Relaxed structures from a DFT study of an adlayer of SiF on Si-terminated NiSi2(111)

They can include metastable forms and reference structures, such as a clean host or a free molecule. Learned potentials proposed many of the starting structures, and made any amorphous part.

A slab (F6Ni36Si78), relaxed in rev-vdW-DF2 with the first 54 atoms held:
120
Lattice="11.5344 0 0 -5.7672 9.9891 0 0 0 27.5" pbc="T T F"
Si 0 2.22 6
Si 3.845 2.22 6
Si 7.69 2.22 6
Si -1.922 5.55 6
Si 1.922 5.55 6
Si 5.767 5.55 6
Si -3.845 8.879 6
Si 0 8.879 6
Si 3.845 8.879 6
Ni 1.922 1.11 6.785
Ni 5.767 1.11 6.785
Ni 9.612 1.11 6.785
Ni 0 4.44 6.785
Ni 3.845 4.44 6.785
Ni 7.69 4.44 6.785
Ni -1.922 7.769 6.785
Ni 1.922 7.769 6.785
Ni 5.767 7.769 6.785
Si 0 0 7.57
Si 3.845 0 7.57
Si 7.69 0 7.57
Si -1.922 3.33 7.57
Si 1.922 3.33 7.57
Si 5.767 3.33 7.57
Si -3.845 6.659 7.57
Si 0 6.659 7.57
Si 3.845 6.659 7.57
Si 1.922 1.11 9.139
Si 5.767 1.11 9.139
Si 9.612 1.11 9.139
Si 0 4.44 9.139
Si 3.845 4.44 9.139
Si 7.69 4.44 9.139
Si -1.922 7.769 9.139
Si 1.922 7.769 9.139
Si 5.767 7.769 9.139
Ni 0 0 9.924
Ni 3.845 0 9.924
Ni 7.69 0 9.924
Ni -1.922 3.33 9.924
Ni 1.922 3.33 9.924
Ni 5.767 3.33 9.924
Ni -3.845 6.659 9.924
Ni 0 6.659 9.924
Ni 3.845 6.659 9.924
Si 0 2.22 10.709
Si 3.845 2.22 10.709
Si 7.69 2.22 10.709
Si -1.922 5.55 10.709
Si 1.922 5.55 10.709
Si 5.767 5.55 10.709
Si -3.845 8.879 10.709
Si 0 8.879 10.709
Si 3.845 8.879 10.709
Si -1.896 3.322 12.269
Si 1.941 3.319 12.281
Si 5.787 3.311 12.269
Si -3.826 6.649 12.281
Si 0.02 6.64 12.269
Si 3.871 6.652 12.269
Si -5.747 9.97 12.269
Si -1.896 9.982 12.269
Si 1.941 9.978 12.281
Ni 0.013 2.185 13.053
Ni 3.861 2.211 13.087
Ni 7.726 2.226 13.053
Ni -1.906 5.54 13.087
Ni 5.78 5.515 13.053
Ni 1.959 5.556 13.053
Ni 0.013 8.845 13.053
Ni -3.808 8.886 13.053
Ni 3.861 8.87 13.087
Si 5.807 1.087 13.802
Si 0.04 4.417 13.802
Si 5.807 7.747 13.802
Si 1.937 1.105 13.867
Si 9.624 1.1 13.867
Si 3.857 4.43 13.867
Si 7.704 4.434 13.866
Si -1.911 7.76 13.867
Si 1.937 7.764 13.866
Si 0.029 2.16 15.411
Si 3.871 2.205 15.434
Si 7.756 2.225 15.411
Si -1.896 5.535 15.434
Si 5.796 5.49 15.41
Si 1.989 5.554 15.41
Si 0.028 8.819 15.41
Si -3.778 8.885 15.411
Si 3.871 8.864 15.434
Ni 5.806 1.088 16.079
Ni 0.039 4.418 16.079
Ni 5.806 7.748 16.079
Ni 1.939 1.126 16.227
Ni 9.606 1.087 16.227
Ni 3.84 4.418 16.226
Ni 7.706 4.455 16.226
Ni -1.928 7.747 16.227
Ni 1.938 7.785 16.225
Si 7.618 0.041 16.996
Si 5.868 3.243 16.966
Si -1.797 3.287 16.966
Si 1.851 3.372 16.996
Si 0.1 6.572 16.966
Si 3.971 6.617 16.966
Si 7.618 6.701 16.996
Si -5.667 9.902 16.967
Si -1.797 9.947 16.966
Si 9.777 0.164 18.359
Si 2.822 1.438 18.359
Si 4.011 3.5 18.358
Si 8.586 4.766 18.359
Si -1.757 6.825 18.358
Si 2.817 8.094 18.358
F 2.064 1.036 19.722
F 9.745 1.024 19.72
F 3.981 4.359 19.72
F 7.829 4.363 19.722
F -1.787 7.685 19.72
F 2.06 7.69 19.721

A slab (F6Ni36Si78), relaxed in rev-vdW-DF2 with the first 54 atoms held:
120
Lattice="11.5344 0 0 -5.7672 9.9891 0 0 0 27.5" pbc="T T F"
Si 0 2.22 6
Si 3.845 2.22 6
Si 7.69 2.22 6
Si -1.922 5.55 6
Si 1.922 5.55 6
Si 5.767 5.55 6
Si -3.845 8.879 6
Si 0 8.879 6
Si 3.845 8.879 6
Ni 1.922 1.11 6.785
Ni 5.767 1.11 6.785
Ni 9.612 1.11 6.785
Ni 0 4.44 6.785
Ni 3.845 4.44 6.785
Ni 7.69 4.44 6.785
Ni -1.922 7.769 6.785
Ni 1.922 7.769 6.785
Ni 5.767 7.769 6.785
Si 0 0 7.57
Si 3.845 0 7.57
Si 7.69 0 7.57
Si -1.922 3.33 7.57
Si 1.922 3.33 7.57
Si 5.767 3.33 7.57
Si -3.845 6.659 7.57
Si 0 6.659 7.57
Si 3.845 6.659 7.57
Si 1.922 1.11 9.139
Si 5.767 1.11 9.139
Si 9.612 1.11 9.139
Si 0 4.44 9.139
Si 3.845 4.44 9.139
Si 7.69 4.44 9.139
Si -1.922 7.769 9.139
Si 1.922 7.769 9.139
Si 5.767 7.769 9.139
Ni 0 0 9.924
Ni 3.845 0 9.924
Ni 7.69 0 9.924
Ni -1.922 3.33 9.924
Ni 1.922 3.33 9.924
Ni 5.767 3.33 9.924
Ni -3.845 6.659 9.924
Ni 0 6.659 9.924
Ni 3.845 6.659 9.924
Si 0 2.22 10.709
Si 3.845 2.22 10.709
Si 7.69 2.22 10.709
Si -1.922 5.55 10.709
Si 1.922 5.55 10.709
Si 5.767 5.55 10.709
Si -3.845 8.879 10.709
Si 0 8.879 10.709
Si 3.845 8.879 10.709
Si -1.901 3.322 12.27
Si 1.96 3.307 12.261
Si 5.804 3.321 12.289
Si 0.009 6.635 12.265
Si -3.839 6.654 12.286
Si 3.867 6.651 12.269
Si -5.744 9.972 12.265
Si -1.893 9.983 12.27
Si 1.943 9.974 12.287
Ni 0.03 2.201 13.029
Ni 1.945 5.526 13.012
Ni 0.007 8.838 13.04
Ni 3.881 2.212 13.09
Ni 7.742 2.211 13.08
Ni -1.92 5.541 13.089
Ni 5.765 5.544 13.09
Ni -3.811 8.893 13.067
Ni 3.874 8.87 13.088
Si 5.818 1.074 13.819
Si 0.026 4.423 13.795
Si 1.939 7.74 13.81
Si 1.951 1.12 13.855
Si 9.659 1.101 13.866
Si 3.851 4.433 13.867
Si 7.686 4.429 13.873
Si -1.91 7.761 13.868
Si 5.811 7.768 13.861
Si 1.929 5.504 15.349
Si 0.069 2.213 15.366
Si 3.941 2.2 15.436
Si -1.918 5.539 15.436
Si 0.027 8.784 15.403
Si -3.775 8.928 15.424
Si 3.839 8.858 15.435
Si 7.795 2.174 15.464
Si 5.73 5.543 15.466
Ni 5.857 1.045 16.1
Ni -0.003 4.435 16.084
Ni 1.95 7.715 16.105
Ni 9.718 1.087 16.222
Ni 1.985 1.175 16.211
Ni 3.812 4.42 16.226
Ni 7.661 4.443 16.213
Ni -1.929 7.755 16.229
Ni 5.822 7.815 16.194
Si 0.13 0.042 16.957
Si 5.848 3.211 16.968
Si -1.817 3.289 16.966
Si 1.826 3.403 17.006
Si 0.132 6.593 16.995
Si 3.788 6.622 16.983
Si 7.656 6.676 16.953
Si 1.889 9.888 16.996
Si -1.768 9.956 16.986
Si 9.56 0.167 18.361
Si 2.814 1.449 18.362
Si 3.987 3.514 18.36
Si 8.551 4.767 18.355
Si -1.768 6.816 18.36
Si 4.984 8.101 18.355
F 2.03 1.04 19.709
F 9.6 1.039 19.716
F 3.985 4.374 19.722
F 7.782 4.375 19.714
F -1.834 7.685 19.715
F 5.776 7.701 19.699

A slab (F6Ni36Si78), relaxed in rev-vdW-DF2 with the first 54 atoms held:
120
Lattice="11.5344 0 0 -5.7672 9.9891 0 0 0 27.5" pbc="T T F"
Si 0 2.22 6
Si 3.845 2.22 6
Si 7.69 2.22 6
Si -1.922 5.55 6
Si 1.922 5.55 6
Si 5.767 5.55 6
Si -3.845 8.879 6
Si 0 8.879 6
Si 3.845 8.879 6
Ni 1.922 1.11 6.785
Ni 5.767 1.11 6.785
Ni 9.612 1.11 6.785
Ni 0 4.44 6.785
Ni 3.845 4.44 6.785
Ni 7.69 4.44 6.785
Ni -1.922 7.769 6.785
Ni 1.922 7.769 6.785
Ni 5.767 7.769 6.785
Si 0 0 7.57
Si 3.845 0 7.57
Si 7.69 0 7.57
Si -1.922 3.33 7.57
Si 1.922 3.33 7.57
Si 5.767 3.33 7.57
Si -3.845 6.659 7.57
Si 0 6.659 7.57
Si 3.845 6.659 7.57
Si 1.922 1.11 9.139
Si 5.767 1.11 9.139
Si 9.612 1.11 9.139
Si 0 4.44 9.139
Si 3.845 4.44 9.139
Si 7.69 4.44 9.139
Si -1.922 7.769 9.139
Si 1.922 7.769 9.139
Si 5.767 7.769 9.139
Ni 0 0 9.924
Ni 3.845 0 9.924
Ni 7.69 0 9.924
Ni -1.922 3.33 9.924
Ni 1.922 3.33 9.924
Ni 5.767 3.33 9.924
Ni -3.845 6.659 9.924
Ni 0 6.659 9.924
Ni 3.845 6.659 9.924
Si 0 2.22 10.709
Si 3.845 2.22 10.709
Si 7.69 2.22 10.709
Si -1.922 5.55 10.709
Si 1.922 5.55 10.709
Si 5.767 5.55 10.709
Si -3.845 8.879 10.709
Si 0 8.879 10.709
Si 3.845 8.879 10.709
Si -1.901 3.326 12.28
Si 1.943 3.31 12.281
Si 5.812 3.307 12.267
Si 0.03 6.649 12.278
Si 3.862 6.64 12.271
Si -3.808 6.656 12.264
Si -5.739 9.981 12.277
Si -1.867 9.98 12.262
Si 1.961 9.978 12.288
Ni 3.899 2.202 13.039
Ni 5.798 5.527 13.019
Ni -3.787 8.883 13.042
Ni 0.003 2.202 13.07
Ni 7.725 2.208 13.109
Ni -1.903 5.55 13.071
Ni 1.946 5.524 13.062
Ni 0.043 8.871 13.091
Ni 3.881 8.853 13.065
Si 1.956 1.12 13.796
Si 3.879 4.414 13.828
Si 5.822 7.747 13.76
Si 5.803 1.096 13.9
Si 9.647 1.07 13.886
Si 0.022 4.418 13.855
Si 7.716 4.437 13.862
Si 1.966 7.737 13.863
Si -1.878 7.766 13.859
Si 3.882 2.233 15.398
Si 5.78 5.52 15.359
Si -1.886 5.591 15.431
Si -3.756 8.949 15.379
Si 0.004 2.231 15.465
Si 7.753 2.204 15.462
Si 1.935 5.489 15.451
Si 0.061 8.846 15.461
Si 3.959 8.794 15.451
Ni 5.931 7.717 16.02
Ni 1.954 1.163 16.073
Ni 3.878 4.411 16.123
Ni 9.642 1.005 16.23
Ni 5.826 1.096 16.248
Ni -0.003 4.44 16.17
Ni 7.709 4.419 16.201
Ni 2.008 7.703 16.173
Ni -1.858 7.787 16.218
Si 3.95 6.614 16.931
Si -3.756 6.682 16.881
Si -5.654 9.947 16.903
Si 3.842 0.097 16.961
Si 1.957 3.328 16.959
Si -1.858 3.376 16.97
Si 0.092 6.619 16.977
Si 1.984 9.815 16.995
Si 5.717 3.374 17.075
Si 6.592 1.502 18.385
Si 8.956 1.656 18.368
Si 6.889 5.038 18.383
Si -2.687 8.396 18.386
Si 5.288 6.762 18.865
Si -5.02 8.81 18.869
F 5.864 1.04 19.743
F 9.691 1.179 19.715
F 7.749 4.576 19.674
F -1.857 7.893 19.672
F 4.536 6.458 20.27
F -5.084 9.612 20.275

A slab (F9Ni36Si81), relaxed in rev-vdW-DF2 with the first 54 atoms held:
126
Lattice="11.5344 0 0 -5.7672 9.9891 0 0 0 27.5" pbc="T T F"
Si 0 2.22 6
Si 3.845 2.22 6
Si 7.69 2.22 6
Si -1.922 5.55 6
Si 1.922 5.55 6
Si 5.767 5.55 6
Si -3.845 8.879 6
Si 0 8.879 6
Si 3.845 8.879 6
Ni 1.922 1.11 6.785
Ni 5.767 1.11 6.785
Ni 9.612 1.11 6.785
Ni 0 4.44 6.785
Ni 3.845 4.44 6.785
Ni 7.69 4.44 6.785
Ni -1.922 7.769 6.785
Ni 1.922 7.769 6.785
Ni 5.767 7.769 6.785
Si 0 0 7.57
Si 3.845 0 7.57
Si 7.69 0 7.57
Si -1.922 3.33 7.57
Si 1.922 3.33 7.57
Si 5.767 3.33 7.57
Si -3.845 6.659 7.57
Si 0 6.659 7.57
Si 3.845 6.659 7.57
Si 1.922 1.11 9.139
Si 5.767 1.11 9.139
Si 9.612 1.11 9.139
Si 0 4.44 9.139
Si 3.845 4.44 9.139
Si 7.69 4.44 9.139
Si -1.922 7.769 9.139
Si 1.922 7.769 9.139
Si 5.767 7.769 9.139
Ni 0 0 9.924
Ni 3.845 0 9.924
Ni 7.69 0 9.924
Ni -1.922 3.33 9.924
Ni 1.922 3.33 9.924
Ni 5.767 3.33 9.924
Ni -3.845 6.659 9.924
Ni 0 6.659 9.924
Ni 3.845 6.659 9.924
Si 0 2.22 10.709
Si 3.845 2.22 10.709
Si 7.69 2.22 10.709
Si -1.922 5.55 10.709
Si 1.922 5.55 10.709
Si 5.767 5.55 10.709
Si -3.845 8.879 10.709
Si 0 8.879 10.709
Si 3.845 8.879 10.709
Si -1.913 3.321 12.273
Si 1.938 3.3 12.283
Si 5.808 3.3 12.264
Si 0.03 6.646 12.273
Si 3.862 6.63 12.273
Si -3.826 6.659 12.258
Si -1.884 9.971 12.272
Si 1.977 9.972 12.293
Si 5.76 9.987 12.295
Ni 3.89 2.195 13.035
Ni -1.914 5.54 13.045
Ni 5.804 5.522 13
Ni -3.834 8.88 13.042
Ni -0.014 2.237 13.097
Ni 7.719 2.213 13.117
Ni 1.933 5.513 13.058
Ni 3.871 8.814 13.125
Ni 0.057 8.87 13.07
Si -1.899 7.772 13.742
Si 1.928 1.115 13.774
Si 3.887 4.416 13.795
Si 5.817 7.725 13.848
Si 5.799 1.096 13.867
Si 9.634 1.062 13.884
Si -0.006 4.444 13.89
Si 7.712 4.439 13.861
Si 1.949 7.716 13.925
Si 5.819 5.503 15.334
Si 3.906 2.178 15.384
Si 1.963 5.444 15.407
Si -1.932 5.619 15.376
Si 0.077 8.862 15.422
Si -3.831 8.952 15.403
Si 7.74 2.23 15.464
Si -0.032 2.274 15.489
Si 3.943 8.759 15.511
Ni 1.905 1.182 16.045
Ni -1.886 7.861 15.991
Ni 3.913 4.388 16.09
Ni 9.625 1.001 16.229
Ni 5.815 1.082 16.238
Ni 7.724 4.458 16.224
Ni 5.911 7.671 16.15
Ni -0.039 4.526 16.264
Ni 1.958 7.649 16.318
Si 3.788 0.048 16.889
Si -5.687 9.955 16.931
Si 2.07 3.248 16.968
Si -1.889 3.381 16.962
Si 5.722 3.352 17.044
Si -3.645 6.737 17.047
Si 1.962 9.841 16.956
Si 4.007 6.502 17.078
Si -0.111 6.72 17.067
Si 6.596 1.491 18.373
Si 8.941 1.68 18.366
Si 0.905 4.635 18.392
Si 6.934 4.94 18.4
Si 2.011 6.739 18.43
Si -1.82 7.146 18.676
Si 5.502 6.768 18.938
Si -5.104 8.969 19.014
Si -2.711 9.263 19.005
F 5.911 1.028 19.749
F 0.219 4.102 19.739
F 7.665 4.321 19.701
F 9.62 1.254 19.751
F 1.968 7.632 19.767
F -1.754 6.146 19.951
F 3.358 0.153 20.322
F 4.764 6.409 20.345
F -5.55 9.707 20.383

A slab (F9Ni36Si81), relaxed in rev-vdW-DF2 with the first 54 atoms held:
126
Lattice="11.5344 0 0 -5.7672 9.9891 0 0 0 27.5" pbc="T T F"
Si 0 2.22 6
Si 3.845 2.22 6
Si 7.69 2.22 6
Si -1.922 5.55 6
Si 1.922 5.55 6
Si 5.767 5.55 6
Si -3.845 8.879 6
Si 0 8.879 6
Si 3.845 8.879 6
Ni 1.922 1.11 6.785
Ni 5.767 1.11 6.785
Ni 9.612 1.11 6.785
Ni 0 4.44 6.785
Ni 3.845 4.44 6.785
Ni 7.69 4.44 6.785
Ni -1.922 7.769 6.785
Ni 1.922 7.769 6.785
Ni 5.767 7.769 6.785
Si 0 0 7.57
Si 3.845 0 7.57
Si 7.69 0 7.57
Si -1.922 3.33 7.57
Si 1.922 3.33 7.57
Si 5.767 3.33 7.57
Si -3.845 6.659 7.57
Si 0 6.659 7.57
Si 3.845 6.659 7.57
Si 1.922 1.11 9.139
Si 5.767 1.11 9.139
Si 9.612 1.11 9.139
Si 0 4.44 9.139
Si 3.845 4.44 9.139
Si 7.69 4.44 9.139
Si -1.922 7.769 9.139
Si 1.922 7.769 9.139
Si 5.767 7.769 9.139
Ni 0 0 9.924
Ni 3.845 0 9.924
Ni 7.69 0 9.924
Ni -1.922 3.33 9.924
Ni 1.922 3.33 9.924
Ni 5.767 3.33 9.924
Ni -3.845 6.659 9.924
Ni 0 6.659 9.924
Ni 3.845 6.659 9.924
Si 0 2.22 10.709
Si 3.845 2.22 10.709
Si 7.69 2.22 10.709
Si -1.922 5.55 10.709
Si 1.922 5.55 10.709
Si 5.767 5.55 10.709
Si -3.845 8.879 10.709
Si 0 8.879 10.709
Si 3.845 8.879 10.709
Si 3.909 0.008 12.278
Si -1.913 3.327 12.27
Si 1.934 3.319 12.277
Si 5.805 3.319 12.261
Si -3.814 6.654 12.267
Si 0.025 6.654 12.278
Si 3.865 6.65 12.274
Si -5.728 9.981 12.271
Si 1.964 9.983 12.284
Ni -0.014 2.207 13.046
Ni 5.787 5.531 13.043
Ni -3.78 8.881 13.043
Ni 3.89 2.247 13.056
Ni 7.718 2.218 13.11
Ni -1.909 5.548 13.067
Ni 1.942 5.535 13.076
Ni 0.056 8.869 13.11
Ni 3.895 8.873 13.061
Si 1.946 1.13 13.764
Si 0.001 4.415 13.84
Si 5.826 7.757 13.781
Si 5.793 1.113 13.874
Si 9.631 1.083 13.881
Si 7.704 4.439 13.88
Si 3.869 4.451 13.899
Si -1.878 7.764 13.855
Si 1.994 7.758 13.873
Si -0.049 2.192 15.4
Si 3.898 2.28 15.409
Si -1.957 5.542 15.412
Si 1.891 5.523 15.413
Si 5.765 5.536 15.39
Si 3.997 8.837 15.434
Si -3.739 8.949 15.38
Si 7.731 2.217 15.459
Si 0.065 8.843 15.467
Ni 1.952 1.166 16.032
Ni 5.947 7.747 16.056
Ni 5.791 1.108 16.226
Ni -0.043 4.399 16.174
Ni 2.093 7.729 16.232
Ni -1.846 7.765 16.218
Ni 9.643 1.036 16.259
Ni 7.667 4.418 16.256
Ni 3.813 4.487 16.318
Si 1.873 3.254 16.829
Si -3.749 6.698 16.929
Si 1.95 9.888 16.92
Si -5.638 9.987 16.937
Si 3.826 0.119 16.954
Si -1.924 3.378 17.041
Si -0.01 6.597 16.975
Si 4.051 6.694 17.05
Si 5.703 3.388 17.133
Si 6.532 1.492 18.392
Si 8.898 1.582 18.408
Si 6.908 5.056 18.444
Si 1.817 6.905 18.376
Si -2.629 8.404 18.389
Si 2.69 4.698 18.482
Si 0.177 4.051 18.721
Si -4.922 8.919 18.915
Si 5.43 6.871 18.973
F 0.187 2.439 19.129
F 5.801 0.958 19.72
F 7.789 4.57 19.712
F 1.797 7.782 19.721
F -1.77 7.92 19.665
F 9.504 0.958 19.756
F 3.534 4.179 19.751
F -4.948 9.721 20.316
F 4.702 6.662 20.408

A slab (F9Ni36Si81), relaxed in rev-vdW-DF2 with the first 54 atoms held:
126
Lattice="11.5344 0 0 -5.7672 9.9891 0 0 0 27.5" pbc="T T F"
Si 0 2.22 6
Si 3.845 2.22 6
Si 7.69 2.22 6
Si -1.922 5.55 6
Si 1.922 5.55 6
Si 5.767 5.55 6
Si -3.845 8.879 6
Si 0 8.879 6
Si 3.845 8.879 6
Ni 1.922 1.11 6.785
Ni 5.767 1.11 6.785
Ni 9.612 1.11 6.785
Ni 0 4.44 6.785
Ni 3.845 4.44 6.785
Ni 7.69 4.44 6.785
Ni -1.922 7.769 6.785
Ni 1.922 7.769 6.785
Ni 5.767 7.769 6.785
Si 0 0 7.57
Si 3.845 0 7.57
Si 7.69 0 7.57
Si -1.922 3.33 7.57
Si 1.922 3.33 7.57
Si 5.767 3.33 7.57
Si -3.845 6.659 7.57
Si 0 6.659 7.57
Si 3.845 6.659 7.57
Si 1.922 1.11 9.139
Si 5.767 1.11 9.139
Si 9.612 1.11 9.139
Si 0 4.44 9.139
Si 3.845 4.44 9.139
Si 7.69 4.44 9.139
Si -1.922 7.769 9.139
Si 1.922 7.769 9.139
Si 5.767 7.769 9.139
Ni 0 0 9.924
Ni 3.845 0 9.924
Ni 7.69 0 9.924
Ni -1.922 3.33 9.924
Ni 1.922 3.33 9.924
Ni 5.767 3.33 9.924
Ni -3.845 6.659 9.924
Ni 0 6.659 9.924
Ni 3.845 6.659 9.924
Si 0 2.22 10.709
Si 3.845 2.22 10.709
Si 7.69 2.22 10.709
Si -1.922 5.55 10.709
Si 1.922 5.55 10.709
Si 5.767 5.55 10.709
Si -3.845 8.879 10.709
Si 0 8.879 10.709
Si 3.845 8.879 10.709
Si 3.909 0.001 12.277
Si -1.914 3.325 12.269
Si 1.932 3.312 12.278
Si 5.809 3.313 12.262
Si 3.868 6.641 12.272
Si -3.814 6.665 12.258
Si 0.03 6.651 12.275
Si -5.742 9.98 12.281
Si 1.968 9.969 12.287
Ni 5.806 5.53 13.025
Ni -3.787 8.886 13.044
Ni -0.02 2.213 13.06
Ni 3.89 2.235 13.057
Ni 7.719 2.211 13.105
Ni 1.942 5.528 13.074
Ni -1.917 5.552 13.051
Ni 3.886 8.843 13.086
Ni 0.06 8.861 13.118
Si 1.94 1.131 13.764
Si -0.005 4.424 13.838
Si 5.833 7.746 13.796
Si 5.793 1.112 13.873
Si 9.625 1.063 13.882
Si 3.889 4.445 13.852
Si 7.711 4.431 13.861
Si 1.988 7.732 13.926
Si -1.886 7.77 13.851
Si -0.076 2.206 15.42
Si 3.873 2.271 15.409
Si 1.93 5.462 15.41
Si 5.82 5.54 15.361
Si -1.96 5.58 15.381
Si -3.754 8.966 15.383
Si 7.736 2.202 15.452
Si 3.968 8.786 15.467
Si 0.089 8.867 15.465
Ni 1.917 1.191 16.036
Ni 5.964 7.723 16.077
Ni 5.805 1.1 16.231
Ni -0.059 4.444 16.174
Ni 7.716 4.417 16.229
Ni 3.915 4.465 16.211
Ni -1.852 7.801 16.224
Ni 9.616 0.987 16.26
Ni 2.063 7.626 16.348
Si 3.808 0.158 16.931
Si 1.826 3.26 16.939
Si -0.008 6.639 16.859
Si -5.648 9.963 16.928
Si -1.896 3.334 16.975
Si -3.721 6.683 16.968
Si 1.952 9.814 17
Si 5.766 3.359 17.059
Si 4.071 6.657 17.059
Si 3.02 4.647 18.338
Si 6.564 1.471 18.397
Si 8.925 1.631 18.4
Si 6.893 5.007 18.436
Si -2.6 8.468 18.394
Si 1.69 6.603 18.508
Si -0.199 4.807 18.709
Si -4.912 8.908 18.902
Si 5.455 6.85 18.977
F -1.632 5.51 19.151
F 5.806 1.04 19.745
F 9.665 1.149 19.742
F 3.69 4.064 19.68
F -1.692 8.186 19.691
F 7.579 4.379 19.755
F 1.807 7.552 19.798
F -4.949 9.75 20.283
F 4.737 6.635 20.418

A slab (F12Ni36Si84), relaxed in rev-vdW-DF2 with the first 54 atoms held:
132
Lattice="11.5344 0 0 -5.7672 9.9891 0 0 0 27.5" pbc="T T F"
Si 0 2.22 6
Si 3.845 2.22 6
Si 7.69 2.22 6
Si -1.922 5.55 6
Si 1.922 5.55 6
Si 5.767 5.55 6
Si -3.845 8.879 6
Si 0 8.879 6
Si 3.845 8.879 6
Ni 1.922 1.11 6.785
Ni 5.767 1.11 6.785
Ni 9.612 1.11 6.785
Ni 0 4.44 6.785
Ni 3.845 4.44 6.785
Ni 7.69 4.44 6.785
Ni -1.922 7.769 6.785
Ni 1.922 7.769 6.785
Ni 5.767 7.769 6.785
Si 0 0 7.57
Si 3.845 0 7.57
Si 7.69 0 7.57
Si -1.922 3.33 7.57
Si 1.922 3.33 7.57
Si 5.767 3.33 7.57
Si -3.845 6.659 7.57
Si 0 6.659 7.57
Si 3.845 6.659 7.57
Si 1.922 1.11 9.139
Si 5.767 1.11 9.139
Si 9.612 1.11 9.139
Si 0 4.44 9.139
Si 3.845 4.44 9.139
Si 7.69 4.44 9.139
Si -1.922 7.769 9.139
Si 1.922 7.769 9.139
Si 5.767 7.769 9.139
Ni 0 0 9.924
Ni 3.845 0 9.924
Ni 7.69 0 9.924
Ni -1.922 3.33 9.924
Ni 1.922 3.33 9.924
Ni 5.767 3.33 9.924
Ni -3.845 6.659 9.924
Ni 0 6.659 9.924
Ni 3.845 6.659 9.924
Si 0 2.22 10.709
Si 3.845 2.22 10.709
Si 7.69 2.22 10.709
Si -1.922 5.55 10.709
Si 1.922 5.55 10.709
Si 5.767 5.55 10.709
Si -3.845 8.879 10.709
Si 0 8.879 10.709
Si 3.845 8.879 10.709
Si -1.904 3.31 12.274
Si 1.934 3.312 12.273
Si 5.784 3.304 12.274
Si -3.833 6.642 12.273
Si 0.017 6.634 12.274
Si 3.863 6.639 12.274
Si -5.75 9.963 12.274
Si -1.904 9.969 12.274
Si 1.934 9.971 12.273
Ni 0.017 2.187 13.067
Ni 3.853 2.206 13.066
Ni 7.713 2.204 13.074
Ni -1.914 5.536 13.066
Ni 1.946 5.534 13.073
Ni 5.784 5.516 13.067
Ni 0.017 8.846 13.067
Ni -3.821 8.864 13.074
Ni 3.853 8.866 13.066
Si 5.784 1.089 13.806
Si 0.017 4.419 13.806
Si 5.784 7.749 13.806
Si 1.937 1.084 13.87
Si 9.623 1.092 13.87
Si 3.855 4.422 13.87
Si 7.705 4.414 13.87
Si 1.938 7.744 13.87
Si -1.912 7.752 13.87
Si 0.051 2.174 15.396
Si 3.87 2.226 15.396
Si 7.687 2.18 15.43
Si 1.92 5.51 15.43
Si 5.818 5.504 15.396
Si -1.896 5.556 15.396
Si -3.847 8.839 15.43
Si 0.051 8.834 15.396
Si 3.87 8.886 15.396
Ni 5.755 1.06 16.106
Ni -0.012 4.389 16.106
Ni 5.755 7.719 16.106
Ni 1.906 1.069 16.261
Ni 9.604 1.057 16.258
Ni 3.837 4.387 16.258
Ni 7.673 4.399 16.261
Ni -1.93 7.717 16.258
Ni 1.906 7.729 16.261
Si -1.904 3.301 16.765
Si 3.863 6.631 16.765
Si -1.904 9.96 16.765
Si 1.898 3.308 17.083
Si 5.769 3.266 17.088
Si 0.002 6.595 17.087
Si 7.665 6.639 17.082
Si 5.769 9.925 17.088
Si 1.898 9.968 17.082
Si 2.888 1.408 18.395
Si 10.38 1.742 18.399
Si 8.653 4.738 18.396
Si 4.613 5.072 18.399
Si 2.886 8.067 18.396
Si -1.155 8.401 18.399
Si 6.28 0.029 19.025
Si 5.12 2.046 19.027
Si 0.51 3.362 19.024
Si -0.649 5.379 19.029
Si 6.279 6.69 19.024
Si 5.118 8.707 19.028
F 2.11 0.667 19.605
F 9.344 1.447 19.606
F 7.877 3.995 19.606
F 3.577 4.776 19.606
F 2.11 7.324 19.606
F -2.191 8.107 19.607
F 5.195 2.757 20.476
F 1.17 3.077 20.47
F -0.573 6.091 20.477
F 6.939 6.405 20.471
F 5.195 9.419 20.476
F 1.174 9.734 20.471
